Relaxed point defects in PrInO3 (P63cm)

Each is one defect in a periodic cell, named by the atoms that it adds and removes. Nearby atoms may have rearranged, and its site needn't be the most stable one. Unless it was free, the lattice is the bulk crystal's, which may come from another functional.

One O vacancy (In18O53Pr18, charge +2), loosely relaxed in r2SCAN:
89
Lattice="9.8076 5.6624 0 0 11.3249 0 0 0 12.4801" pbc="T T T"
Pr 3.287 5.662 0.016
Pr 3.28 9.423 0.048
Pr 3.281 1.898 0.053
Pr 0.002 3.763 0.442
Pr 0.002 7.559 0.442
Pr 6.54 7.55 0.479
Pr 6.54 15.096 0.48
O 2.122 11.322 1.087
O 2.327 3.762 1.285
O 5.302 5.66 1.29
O 8.834 7.369 1.3
O 2.328 7.56 1.285
O 5.364 9.574 1.287
O 8.553 11.323 1.27
O 5.366 13.072 1.288
O 8.835 15.278 1.302
O 0.006 3.777 3.07
O 0.008 7.542 3.07
O 6.543 7.571 3.08
In 2.145 11.324 3.11
O 6.543 15.072 3.08
In 2.171 3.741 3.358
In 5.457 5.66 3.365
In 2.173 7.579 3.358
In 8.729 7.566 3.369
In 5.418 9.457 3.361
In 8.72 11.323 3.355
In 5.419 13.188 3.363
In 8.728 15.078 3.369
O 3.258 5.659 3.617
O 3.177 9.589 3.669
O 6.533 11.322 3.658
O 3.176 13.059 3.668
O 0.146 11.323 3.779
O 2.063 3.709 5.429
O 5.607 5.661 5.429
O 2.063 7.614 5.429
O 8.642 7.677 5.432
O 5.439 9.279 5.431
O 8.878 11.324 5.429
O 5.438 13.368 5.432
O 8.643 14.969 5.432
Pr 3.252 5.661 6.162
Pr 6.553 11.323 6.202
Pr 9.697 5.661 6.291
Pr 3.327 2.021 6.562
Pr 3.327 9.303 6.558
Pr 6.553 7.558 6.658
Pr 9.801 9.458 6.676
Pr 9.801 13.19 6.677
Pr 6.552 15.091 6.658
O 4.365 11.324 7.348
O 1.102 1.704 7.409
O 1.103 9.619 7.411
O 4.265 3.891 7.479
O 1.263 5.661 7.525
O 7.794 5.661 7.502
O 4.264 7.432 7.479
O 7.542 9.578 7.516
O 7.541 13.07 7.516
O 0.009 3.758 9.285
O 6.544 3.788 9.287
O 6.544 7.538 9.286
O 0.009 7.567 9.285
O 3.295 1.912 9.376
O 3.295 9.413 9.38
In 1.094 1.881 9.513
In 1.093 9.444 9.515
In 4.388 11.325 9.455
In 4.382 3.811 9.571
In 1.094 5.662 9.607
In 7.602 5.662 9.607
In 4.382 7.513 9.571
In 7.635 9.429 9.601
In 7.635 13.221 9.601
O 9.796 5.664 9.813
O 3.274 5.662 9.909
O 6.543 11.325 9.856
O 4.273 11.324 11.532
O 1.095 2.035 11.591
O 4.499 3.715 11.64
O 4.5 7.607 11.639
O 1.092 9.289 11.592
O 0.955 5.662 11.696
O 7.459 5.662 11.681
O 7.69 9.305 11.688
O 7.689 13.343 11.688
Pr 9.779 5.662 12.373
Pr 6.53 11.324 12.457

One O vacancy (In18O53Pr18, charge +1, atomic moments summing to 0.6 μB), loosely relaxed in r2SCAN:
89
Lattice="9.8076 5.6624 0 0 11.3249 0 0 0 12.4801" pbc="T T T"
Pr 0.002 3.773 0.417
Pr 0.002 7.549 0.416
Pr 6.545 7.552 0.439
Pr 3.27 9.443 0.401
Pr 3.27 13.205 0.4
Pr 6.545 15.095 0.439
O 2.259 3.904 1.256
O 5.295 5.66 1.269
O 2.259 7.419 1.256
O 8.816 7.4 1.27
O 5.528 9.587 1.261
O 2.017 11.323 1.269
O 8.554 11.323 1.259
O 5.528 13.06 1.26
O 8.816 15.247 1.27
O 3.277 1.897 3.114
O -0.001 3.776 3.086
O -0.001 7.543 3.084
O 6.547 7.553 3.081
O 3.276 9.425 3.116
O 6.547 15.091 3.083
In 2.175 3.771 3.34
In 5.456 5.66 3.348
In 2.173 7.551 3.341
In 5.453 9.437 3.346
In 8.718 11.323 3.345
In 5.453 13.207 3.346
In 8.725 7.556 3.351
In 2.19 11.325 3.355
In 8.726 15.089 3.351
O 3.263 5.661 3.646
O 0.017 11.323 3.733
O 6.54 11.322 3.678
O 2.103 3.639 5.421
O 5.603 5.662 5.421
O 2.102 7.685 5.419
O 8.624 7.694 5.428
O 5.36 9.289 5.426
O 8.877 11.323 5.424
O 5.359 13.356 5.427
O 8.626 14.952 5.428
Pr 3.256 5.662 6.167
Pr 9.696 5.661 6.246
Pr 6.531 11.323 6.2
Pr 6.541 15.093 6.649
Pr 3.315 1.999 6.707
Pr 6.541 7.555 6.652
Pr 3.317 9.322 6.706
Pr 9.802 9.44 6.655
Pr 9.802 13.208 6.655
O 1.058 1.697 7.448
O 1.059 9.626 7.447
O 4.421 11.323 7.432
O 4.272 3.926 7.514
O 1.26 5.661 7.495
O 7.785 5.659 7.495
O 4.271 7.395 7.516
O 7.538 9.579 7.497
O 7.537 13.069 7.497
O 3.288 1.91 9.311
O 0.013 3.754 9.268
O 6.54 3.787 9.29
O 6.541 7.538 9.29
O 0.013 7.571 9.268
O 3.288 9.415 9.305
In 1.096 1.882 9.561
In 4.38 3.794 9.613
In 1.095 5.662 9.575
In 7.619 5.661 9.597
In 4.379 7.531 9.614
In 1.097 9.443 9.56
In 7.635 9.432 9.576
In 4.352 11.324 9.555
In 7.634 13.219 9.576
O 3.279 5.663 9.908
O 9.806 5.663 9.856
O 6.521 11.325 9.858
O 1.173 2.023 11.635
O 0.924 5.662 11.642
O 1.172 9.3 11.635
O 7.713 9.293 11.643
O 4.193 11.325 11.63
O 7.714 13.354 11.643
O 4.453 3.636 11.674
O 7.469 5.662 11.665
O 4.454 7.688 11.675
Pr 3.272 5.662 12.447
Pr 0.007 11.324 12.418
Pr 6.538 11.324 12.416

One Pr vacancy (In18O54Pr17, charge -3), loosely relaxed in r2SCAN:
89
Lattice="9.8076 5.6624 0 0 11.3249 0 0 0 12.4801" pbc="T T T"
Pr 3.193 1.929 0.445
Pr 6.538 3.776 0.431
Pr 0 7.467 0.446
Pr 6.611 7.598 0.444
Pr 3.269 9.441 0.401
O 5.307 5.683 1.255
O 2.28 7.422 1.288
O 5.51 9.593 1.289
O 2.016 11.304 1.289
O 5.502 13.081 1.256
O 8.806 15.218 1.255
O 2.483 3.958 1.361
O 8.725 7.203 1.358
O 8.408 11.498 1.361
O 6.538 3.776 3.091
O 6.51 7.584 3.149
O 3.269 9.439 3.099
O 0.044 7.559 3.151
O 3.254 13.172 3.152
In 2.163 3.784 3.344
In 5.443 5.68 3.327
In 8.732 7.563 3.342
In 8.718 11.311 3.343
In 5.438 13.201 3.328
In 8.734 15.097 3.327
In 2.193 7.56 3.365
In 5.434 9.446 3.365
In 2.178 11.309 3.365
O -0.001 3.777 3.568
O 3.279 5.702 3.717
O 0.026 11.299 3.716
O 6.498 11.316 3.718
O 2.191 3.644 5.428
O 5.608 5.664 5.408
O 8.597 7.609 5.427
O 2.112 7.711 5.446
O 5.345 9.301 5.446
O 2.35 11.307 5.446
O 8.825 11.405 5.427
O 5.369 13.354 5.408
O 8.636 14.965 5.408
Pr 3.276 5.669 6.211
Pr 0.001 11.318 6.211
Pr 6.528 11.331 6.211
Pr 0 3.778 6.455
Pr 6.538 3.778 6.629
Pr 6.535 7.544 6.646
Pr 3.279 13.215 6.646
Pr 9.802 13.223 6.645
Pr 3.268 9.441 6.695
O 1.006 1.78 7.452
O 4.304 3.92 7.475
O 1.228 5.648 7.453
O 7.779 5.642 7.474
O 4.267 7.415 7.506
O 1.017 9.587 7.507
O 7.574 9.568 7.451
O 4.523 11.316 7.508
O 7.532 13.096 7.473
O 0 3.778 9.23
O 6.528 7.525 9.211
O 3.3 13.222 9.21
O 9.788 13.24 9.211
O 6.539 3.779 9.269
O 3.269 9.441 9.313
In 1.084 1.906 9.54
In 1.078 5.652 9.541
In 7.645 9.438 9.539
In 4.371 3.764 9.566
In 7.609 5.664 9.565
In 4.371 7.542 9.598
In 1.074 9.436 9.599
In 4.361 11.345 9.599
In 7.635 13.233 9.564
O 3.302 5.634 9.815
O 9.762 5.653 9.814
O 6.549 11.373 9.814
O 1.363 1.794 11.531
O 1.035 5.946 11.534
O 7.408 9.254 11.532
O 4.453 3.625 11.63
O 7.449 5.662 11.629
O 7.713 13.372 11.627
O 4.419 7.669 11.658
O 1.159 9.327 11.658
O 4.228 11.322 11.658
Pr 0.007 0.076 12.415
Pr 3.204 5.632 12.416
Pr 6.599 11.288 12.416

One Pr vacancy (In18O54Pr17, charge -2, atomic moments summing to 0.8 μB), loosely relaxed in r2SCAN:
89
Lattice="9.8076 5.6624 0 0 11.3249 0 0 0 12.4801" pbc="T T T"
Pr 3.214 1.92 0.449
Pr 6.539 3.776 0.428
Pr 3.269 9.44 0.404
Pr 9.805 13.151 0.449
Pr 6.594 7.583 0.45
O 2.433 3.961 1.34
O 5.296 5.675 1.257
O 8.748 7.241 1.34
O 2.277 7.422 1.282
O 5.513 9.59 1.282
O 2.018 11.306 1.283
O 8.429 11.459 1.342
O 5.515 13.077 1.258
O 8.805 15.229 1.258
O 6.538 3.776 3.084
O 0.03 7.552 3.121
O 6.521 7.575 3.121
O 3.269 9.438 3.091
O 3.255 13.186 3.122
In 2.16 3.782 3.348
In 5.446 5.674 3.332
In 8.732 7.567 3.347
In 8.722 11.305 3.348
In 5.441 13.207 3.332
In 8.728 15.099 3.332
In 2.19 7.557 3.36
In 5.438 9.444 3.359
In 2.178 11.313 3.36
O 0 3.776 3.552
O 3.276 5.69 3.699
O 0.018 11.308 3.7
O 6.51 11.319 3.7
O 2.189 3.639 5.427
O 5.609 5.665 5.409
O 8.593 7.613 5.427
O 2.107 7.705 5.437
O 5.352 9.299 5.436
O 2.348 11.313 5.437
O 8.83 11.405 5.427
O 5.368 13.354 5.409
O 8.637 14.963 5.409
Pr 3.276 5.667 6.206
Pr 6.529 11.333 6.206
Pr 9.805 16.981 6.206
Pr 0 3.778 6.456
Pr 6.537 3.777 6.638
Pr 6.535 7.545 6.65
Pr 3.269 9.44 6.686
Pr 3.279 13.216 6.651
Pr 9.802 13.223 6.651
O 1.001 1.781 7.452
O 4.3 3.92 7.485
O 1.229 5.643 7.453
O 7.78 5.646 7.485
O 4.268 7.414 7.507
O 1.016 9.589 7.507
O 7.578 9.573 7.452
O 4.523 11.318 7.508
O 7.534 13.092 7.484
O 6.532 7.537 9.233
O 3.288 13.22 9.232
O 9.795 13.23 9.232
O 0 3.779 9.254
O 6.539 3.779 9.284
O 3.269 9.441 9.315
In 1.08 1.908 9.533
In 1.081 5.65 9.535
In 7.647 9.441 9.533
In 4.368 3.766 9.571
In 7.612 5.665 9.571
In 4.368 7.548 9.594
In 1.08 9.436 9.594
In 4.359 11.339 9.595
In 7.635 13.229 9.57
O 3.291 5.641 9.834
O 9.774 5.662 9.835
O 6.551 11.359 9.834
O 1.349 1.821 11.544
O 1.018 5.922 11.548
O 7.443 9.25 11.546
O 4.448 3.628 11.636
O 7.454 5.665 11.636
O 7.712 13.367 11.635
O 4.435 7.673 11.656
O 1.156 9.317 11.656
O 4.218 11.33 11.657
Pr 0.006 0.056 12.418
Pr 3.221 5.647 12.416
Pr 6.579 11.297 12.417

One In vacancy (In17O54Pr18, charge -3), loosely relaxed in r2SCAN:
89
Lattice="9.8076 5.6624 0 0 11.3249 0 0 0 12.4801" pbc="T T T"
Pr 0.054 11.326 0.007
Pr 6.524 3.773 0.412
Pr 6.524 7.556 0.414
Pr 9.803 9.437 0.421
Pr 9.803 13.216 0.422
Pr 3.247 9.477 0.57
Pr 3.247 13.173 0.57
O 2.03 11.324 1.078
O 2.204 3.98 1.229
O 5.265 5.663 1.25
O 2.203 7.345 1.229
O 8.775 7.437 1.231
O 5.61 9.604 1.238
O 5.608 13.05 1.238
O 8.775 15.215 1.231
O 8.554 11.326 1.253
O 3.448 2.197 2.987
O 3.45 9.124 2.985
O 6.531 3.787 3.052
O 6.532 7.538 3.052
O 9.798 9.444 3.068
O 9.799 13.206 3.068
In 2.184 3.789 3.34
In 5.451 5.664 3.338
In 2.184 7.535 3.34
In 8.698 7.55 3.34
In 5.458 9.424 3.342
In 8.722 11.325 3.338
In 5.459 13.227 3.343
In 8.697 15.099 3.341
O 3.283 5.662 3.676
O 9.43 5.662 3.728
O 6.553 11.325 3.662
O 2.08 3.668 5.433
O 5.626 5.664 5.416
O 2.081 7.658 5.433
O 8.616 7.776 5.433
O 5.409 9.295 5.436
O 8.885 11.326 5.413
O 5.41 13.356 5.437
O 8.615 14.877 5.434
O 2.323 11.326 5.661
Pr 0.053 11.325 6.073
Pr 3.28 5.662 6.2
Pr 6.542 11.325 6.181
Pr 3.248 9.478 6.597
Pr 3.248 13.175 6.597
Pr 0.003 3.775 6.663
Pr 0.004 7.553 6.661
Pr 6.556 7.553 6.67
Pr 6.555 15.101 6.669
O 0.975 1.778 7.513
O 4.294 3.938 7.512
O 1.268 5.664 7.506
O 7.813 5.664 7.504
O 4.294 7.388 7.511
O 0.976 9.55 7.514
O 7.547 9.593 7.51
O 4.574 11.327 7.521
O 7.546 13.059 7.509
O 6.546 7.556 9.303
O 3.264 9.45 9.278
O 9.801 9.453 9.303
O 3.264 13.204 9.278
O 9.802 13.202 9.303
O 6.545 15.098 9.304
In 1.094 1.895 9.586
In 4.353 3.759 9.583
In 1.084 5.664 9.575
In 7.647 5.664 9.582
In 4.353 7.569 9.582
In 1.094 9.434 9.586
In 7.631 9.439 9.578
In 4.354 11.327 9.592
In 7.632 13.215 9.578
O 3.26 5.665 9.892
O 0.016 11.328 9.926
O 6.556 11.328 9.884
O 1.166 2.077 11.642
O 4.431 3.623 11.647
O 0.897 5.664 11.628
O 7.426 5.665 11.637
O 4.431 7.705 11.646
O 1.168 9.251 11.642
O 7.71 9.286 11.634
O 7.71 13.368 11.634
O 4.237 11.326 11.653
Pr 3.249 5.664 12.415
Pr 6.537 11.327 12.41

One In vacancy (In17O54Pr18, charge -2, atomic moments summing to 0.8 μB), loosely relaxed in r2SCAN:
89
Lattice="9.8076 5.6624 0 0 11.3249 0 0 0 12.4801" pbc="T T T"
Pr 6.528 3.772 0.418
Pr 6.529 7.557 0.419
Pr 9.804 9.438 0.415
Pr 9.804 13.214 0.415
Pr 3.275 1.893 0.55
Pr 3.276 9.433 0.551
O 2.022 11.324 1.142
O 2.211 3.977 1.231
O 5.272 5.663 1.248
O 2.21 7.349 1.231
O 8.781 7.433 1.232
O 5.605 9.601 1.242
O 8.553 11.325 1.25
O 5.602 13.054 1.242
O 8.781 15.218 1.232
O 3.428 2.166 2.977
O 3.431 9.153 2.976
O 6.531 3.781 3.055
O 6.533 7.543 3.056
O 9.796 9.445 3.062
O 9.797 13.204 3.064
In 2.174 3.789 3.34
In 5.45 5.663 3.336
In 2.175 7.534 3.34
In 8.7 7.555 3.34
In 5.46 9.428 3.345
In 8.719 11.325 3.339
In 5.46 13.221 3.344
In 8.699 15.093 3.339
O 3.277 5.661 3.669
O 9.461 5.661 3.719
O 6.551 11.325 3.665
O 2.086 3.658 5.43
O 5.622 5.663 5.413
O 2.087 7.668 5.43
O 8.62 7.764 5.432
O 5.395 9.297 5.435
O 8.884 11.326 5.416
O 5.396 13.354 5.434
O 8.619 14.888 5.432
O 2.332 11.326 5.604
Pr 0.034 11.325 6.078
Pr 3.277 5.662 6.192
Pr 6.538 11.326 6.189
Pr 3.259 9.457 6.623
Pr 3.26 13.196 6.622
Pr 0.004 3.773 6.665
Pr 0.004 7.555 6.664
Pr 6.554 7.552 6.663
Pr 6.552 15.101 6.663
O 0.991 1.759 7.509
O 4.287 3.929 7.506
O 1.267 5.665 7.504
O 7.814 5.664 7.493
O 4.287 7.398 7.505
O 0.991 9.569 7.51
O 7.546 9.591 7.51
O 4.548 11.327 7.521
O 7.546 13.062 7.51
O 0 3.779 9.308
O 6.543 3.778 9.302
O 0 7.552 9.308
O 6.544 7.553 9.301
O 3.269 9.443 9.286
O 3.269 13.211 9.286
In 1.098 1.888 9.588
In 4.358 3.766 9.582
In 1.085 5.665 9.573
In 7.641 5.665 9.572
In 4.359 7.564 9.582
In 1.097 9.442 9.589
In 7.631 9.44 9.58
In 4.345 11.327 9.599
In 7.631 13.215 9.579
O 0.006 0.004 9.922
O 3.267 5.666 9.89
O 6.54 11.328 9.89
O 4.436 3.626 11.649
O 0.904 5.664 11.627
O 7.442 5.665 11.637
O 4.437 7.702 11.649
O 7.71 9.288 11.636
O 7.711 13.366 11.635
O 1.183 2.041 11.656
O 1.184 9.288 11.657
O 4.198 11.326 11.67
Pr 3.254 5.664 12.416
Pr 6.536 11.327 12.413
Pr 9.805 5.663 12.462

One interstitial O atom (In18O55Pr18, charge -2), loosely relaxed in r2SCAN:
91
Lattice="9.8076 5.6624 0 0 11.3249 0 0 0 12.4801" pbc="T T T"
Pr 0.019 11.325 0.006
Pr -0.001 3.773 0.4
Pr 9.807 13.214 0.399
Pr 3.253 1.897 0.471
Pr 6.523 7.567 0.485
Pr 3.254 9.425 0.472
Pr 6.523 15.081 0.485
O 2.229 3.982 1.214
O 2.227 7.341 1.214
O 8.616 11.324 1.208
O 5.271 5.662 1.276
O 8.8 7.419 1.264
O 5.515 9.597 1.288
O 2.037 11.323 1.314
O 5.514 13.051 1.289
O 8.8 15.23 1.264
O 3.179 2.043 2.985
O 0.017 3.757 3.049
O 0.017 7.564 3.049
O 3.18 9.276 2.987
O 6.532 7.566 3.064
O 6.531 15.081 3.064
In 2.165 3.824 3.328
In 2.165 7.495 3.328
In 8.843 11.324 3.332
In 5.483 5.662 3.371
In 8.711 7.543 3.359
In 5.37 9.59 3.403
In 2.376 11.323 3.435
In 5.369 13.056 3.404
In 8.71 15.103 3.359
O 6.816 11.323 3.592
O 3.291 5.66 3.671
O 0.001 11.322 3.655
O 4.385 11.321 4.229
O 2.089 3.659 5.42
O 2.088 7.663 5.42
O 8.631 7.704 5.438
O 8.957 11.325 5.44
O 8.63 14.946 5.438
O 5.632 5.661 5.452
O 5.459 9.146 5.465
O 2.126 11.328 5.54
O 5.457 13.501 5.464
Pr 6.492 11.324 6.059
Pr 3.283 5.661 6.206
Pr 9.754 5.662 6.208
Pr 3.293 9.478 6.549
Pr 3.292 13.173 6.556
Pr -0.001 3.782 6.679
Pr 6.548 7.549 6.723
Pr 9.806 13.207 6.68
Pr 6.547 15.099 6.723
O 1.018 1.768 7.515
O 4.256 3.906 7.519
O 1.27 5.664 7.523
O 4.256 7.42 7.518
O 1.021 9.558 7.514
O 7.544 9.618 7.517
O 4.532 11.324 7.486
O 7.543 13.031 7.516
O 7.798 5.661 7.587
O 6.531 7.56 9.344
O 9.802 9.437 9.337
O 3.275 9.453 9.303
O 3.275 13.198 9.301
O 9.801 13.217 9.336
O 6.531 15.091 9.344
In 1.1 1.881 9.583
In 4.351 3.752 9.592
In 1.092 5.664 9.583
In 7.618 5.662 9.648
In 4.35 7.573 9.591
In 1.102 9.446 9.583
In 7.618 9.452 9.594
In 4.354 11.325 9.583
In 7.617 13.199 9.593
O 0.002 0.002 9.937
O 3.282 5.663 9.899
O 6.523 11.325 9.94
O 0.926 5.662 11.63
O 1.181 2.017 11.656
O 4.446 3.617 11.665
O 7.463 5.662 11.708
O 4.446 7.707 11.664
O 1.181 9.309 11.656
O 7.687 9.29 11.665
O 4.18 11.325 11.668
O 7.687 13.36 11.665
Pr 3.275 5.663 12.413
Pr 6.529 11.325 12.477

One interstitial O atom (In18O55Pr18, charge -1, atomic moments summing to 0.9 μB), loosely relaxed in r2SCAN:
91
Lattice="9.8076 5.6624 0 0 11.3249 0 0 0 12.4801" pbc="T T T"
Pr 3.251 1.905 0.438
Pr 3.251 9.419 0.44
Pr 9.794 9.441 0.408
Pr 9.794 13.209 0.408
Pr 6.527 7.56 0.473
Pr 6.527 15.089 0.473
O 2.225 3.967 1.229
O 2.224 7.358 1.229
O 8.568 11.324 1.248
O 5.268 5.662 1.275
O 8.802 7.413 1.268
O 5.504 9.59 1.3
O 2.034 11.324 1.268
O 5.502 13.06 1.299
O 8.803 15.237 1.269
O 3.181 2.002 2.996
O 3.181 9.32 2.997
O 6.536 7.551 3.065
O 9.802 9.437 3.065
O 9.803 13.21 3.065
O 6.534 15.095 3.064
In 2.151 3.812 3.333
In 2.151 7.51 3.334
In 8.759 11.324 3.342
In 5.466 5.661 3.368
In 8.716 7.546 3.356
In 5.359 9.488 3.403
In 2.297 11.324 3.355
In 5.361 13.161 3.402
In 8.715 15.102 3.357
O 6.656 11.323 3.626
O 3.274 5.66 3.667
O 0.026 11.324 3.653
O 4.388 11.324 4.358
O 2.1 3.647 5.422
O 5.632 5.662 5.445
O 2.101 7.673 5.423
O 8.652 7.686 5.432
O 8.91 11.325 5.422
O 8.651 14.963 5.432
O 5.453 9.137 5.463
O 2.272 11.321 5.455
O 5.454 13.509 5.461
Pr 6.499 11.324 6.119
Pr 3.285 5.66 6.201
Pr 0.009 11.324 6.195
Pr 3.309 9.436 6.623
Pr 3.31 13.21 6.621
Pr 0 3.779 6.671
Pr 0 7.546 6.672
Pr 6.57 7.535 6.715
Pr 6.569 15.114 6.716
O 1.038 1.756 7.501
O 4.275 3.918 7.524
O 1.264 5.663 7.51
O 4.276 7.402 7.524
O 1.039 9.569 7.502
O 7.547 9.606 7.515
O 4.532 11.324 7.499
O 7.546 13.042 7.515
O 7.859 5.66 7.555
O 6.546 3.779 9.333
O 6.548 7.547 9.332
O 3.282 9.439 9.305
O 9.806 9.432 9.318
O 3.283 13.21 9.305
O 9.806 13.22 9.319
In 1.104 1.887 9.58
In 4.364 3.768 9.599
In 1.089 5.663 9.581
In 7.639 5.662 9.629
In 4.366 7.557 9.599
In 1.103 9.44 9.581
In 7.623 9.448 9.594
In 4.357 11.324 9.59
In 7.623 13.203 9.594
O 3.274 5.663 9.906
O 0.017 11.327 9.923
O 6.527 11.326 9.932
O 0.909 5.663 11.636
O 1.167 2.03 11.653
O 4.449 3.627 11.667
O 7.465 5.662 11.693
O 4.449 7.699 11.666
O 1.167 9.295 11.654
O 7.683 9.295 11.667
O 4.18 11.325 11.665
O 7.683 13.356 11.667
Pr 3.263 5.663 12.425
Pr 0.008 11.325 12.461
Pr 6.516 11.325 12.471

One interstitial Pr atom (In18O54Pr19, charge +3), loosely relaxed in r2SCAN:
91
Lattice="9.8076 5.6624 0 0 11.3249 0 0 0 12.4801" pbc="T T T"
Pr 3.287 5.657 0.011
Pr 6.575 3.815 0.446
Pr 6.577 7.508 0.447
Pr 0.004 3.771 0.475
Pr 0.001 7.552 0.475
O 2.33 3.764 1.212
O 2.33 7.556 1.21
O 5.302 5.662 1.29
O 8.822 7.404 1.299
O 5.534 9.508 1.321
O 2.097 11.332 1.283
O 8.537 11.324 1.278
O 5.531 13.142 1.321
O 8.822 15.245 1.299
Pr 4.325 11.325 1.885
O 0.022 3.789 3.057
O 6.596 3.861 3.07
O 0.023 7.533 3.057
O 6.597 7.462 3.071
In 2.213 3.739 3.297
In 2.214 7.583 3.297
In 5.435 5.662 3.376
In 8.736 7.583 3.382
O 3.345 9.547 3.374
In 1.901 11.323 3.428
In 8.704 11.324 3.353
O 3.347 13.1 3.385
In 8.735 15.063 3.382
In 5.584 9.212 3.49
In 5.586 13.436 3.49
O 3.262 5.661 3.584
O 6.4 11.323 3.594
O 9.673 5.66 3.706
O 2.067 3.68 5.36
O 5.582 5.662 5.448
O 2.07 7.646 5.36
O 8.621 7.698 5.447
O 2.191 11.322 5.442
O 8.803 11.325 5.405
O 8.62 14.951 5.448
O 5.46 9.274 5.506
O 5.465 13.374 5.506
Pr 3.236 5.661 6.176
Pr 9.746 5.662 6.277
Pr 6.536 11.323 6.281
Pr 3.245 1.892 6.405
Pr 3.244 9.433 6.418
Pr 6.542 3.791 6.729
Pr 6.544 7.534 6.728
Pr 9.804 9.456 6.655
Pr 9.805 13.194 6.654
O 1.088 1.776 7.48
O 4.209 3.843 7.486
O 1.249 5.663 7.499
O 4.211 7.479 7.486
O 1.085 9.549 7.483
O 7.556 9.571 7.513
O 4.383 11.326 7.501
O 7.557 13.077 7.513
O 7.785 5.662 7.552
O 6.535 3.79 9.312
O 6.535 7.536 9.313
O 9.803 9.449 9.291
O 9.803 13.203 9.293
In 1.015 1.888 9.526
In 4.368 3.839 9.529
In 4.368 7.487 9.529
In 1.016 9.438 9.528
In 1.073 5.663 9.597
In 7.613 5.663 9.625
In 7.649 9.401 9.568
In 4.375 11.326 9.569
In 7.648 13.249 9.568
O 3.262 1.884 9.745
O 3.264 9.442 9.743
O 6.531 11.325 9.839
O 3.239 5.664 9.911
O 9.791 5.663 9.871
O 1.003 2.045 11.604
O 4.545 3.781 11.606
O 4.543 7.543 11.607
O 1.003 9.281 11.606
O 7.732 9.29 11.647
O 7.73 13.36 11.648
O 0.94 5.663 11.698
O 7.498 5.661 11.693
O 4.339 11.325 11.825
Pr 3.187 2.072 12.243
Pr 3.187 9.257 12.247
Pr 6.748 11.325 12.265
Pr 9.77 5.663 12.453

One interstitial In atom (In19O54Pr18, charge +3), loosely relaxed in r2SCAN:
91
Lattice="9.8076 5.6624 0 0 11.3249 0 0 0 12.4801" pbc="T T T"
Pr 6.549 3.786 0.438
Pr 6.548 7.54 0.437
Pr 9.803 9.439 0.449
Pr 9.803 13.209 0.449
O 2.325 3.772 1.203
O 2.325 7.552 1.204
O 2.256 11.327 1.237
O 5.304 5.663 1.273
O 8.802 7.409 1.281
O 5.413 9.659 1.294
O 8.528 11.324 1.265
O 5.413 12.989 1.295
O 8.804 15.241 1.281
In 4.287 11.324 1.898
O 0.023 3.785 3.042
O 6.56 3.802 3.036
O 0.025 7.537 3.044
O 6.559 7.522 3.037
O 3.373 9.637 3.235
O 3.375 13.012 3.244
In 2.214 3.729 3.272
In 5.439 5.662 3.349
In 2.216 7.594 3.273
In 8.718 11.325 3.333
In 8.722 7.584 3.357
In 1.958 11.325 3.426
In 8.722 15.062 3.358
In 5.547 9.286 3.466
In 5.549 13.362 3.465
O 3.256 5.661 3.572
O 6.419 11.323 3.587
O 9.71 5.661 3.652
O 2.103 3.628 5.326
O 2.105 7.699 5.328
O 5.595 5.663 5.413
O 8.617 7.691 5.418
O 8.812 11.325 5.386
O 8.616 14.959 5.419
O 5.422 9.281 5.494
O 2.224 11.323 5.458
O 5.427 13.368 5.492
Pr 3.244 5.662 6.145
Pr 9.749 5.661 6.246
Pr 6.538 11.325 6.256
Pr 3.246 1.89 6.508
Pr 3.244 9.436 6.519
Pr 9.805 9.451 6.632
Pr 9.804 13.201 6.631
Pr 6.54 3.792 6.71
Pr 6.542 7.533 6.71
O 1.054 1.772 7.484
O 4.218 3.876 7.481
O 1.252 5.664 7.466
O 7.787 5.663 7.54
O 4.219 7.446 7.482
O 1.051 9.554 7.486
O 7.563 9.568 7.493
O 4.418 11.327 7.505
O 7.562 13.082 7.493
O 6.534 3.789 9.307
O 6.535 7.539 9.307
O 9.8 9.454 9.284
O 9.799 13.198 9.284
In 1.008 1.89 9.537
In 4.364 3.838 9.533
In 4.366 7.488 9.533
In 1.006 9.437 9.539
In 1.076 5.663 9.574
In 7.606 5.663 9.622
In 7.643 9.413 9.562
In 4.379 11.325 9.562
In 7.643 13.24 9.561
O 3.25 1.901 9.688
O 3.249 9.426 9.683
O 6.551 11.327 9.828
O 3.236 5.664 9.907
O 9.775 5.665 9.893
O 1.006 2.033 11.614
O 4.537 3.768 11.61
O 4.536 7.558 11.61
O 1.005 9.292 11.615
O 7.707 9.288 11.649
O 7.706 13.363 11.649
O 0.937 5.663 11.679
O 7.482 5.664 11.712
O 4.324 11.324 11.707
Pr 3.198 2.028 12.275
Pr 3.2 9.297 12.276
Pr 6.69 11.324 12.281
Pr 3.278 5.663 12.475
Pr 9.774 5.664 12.461
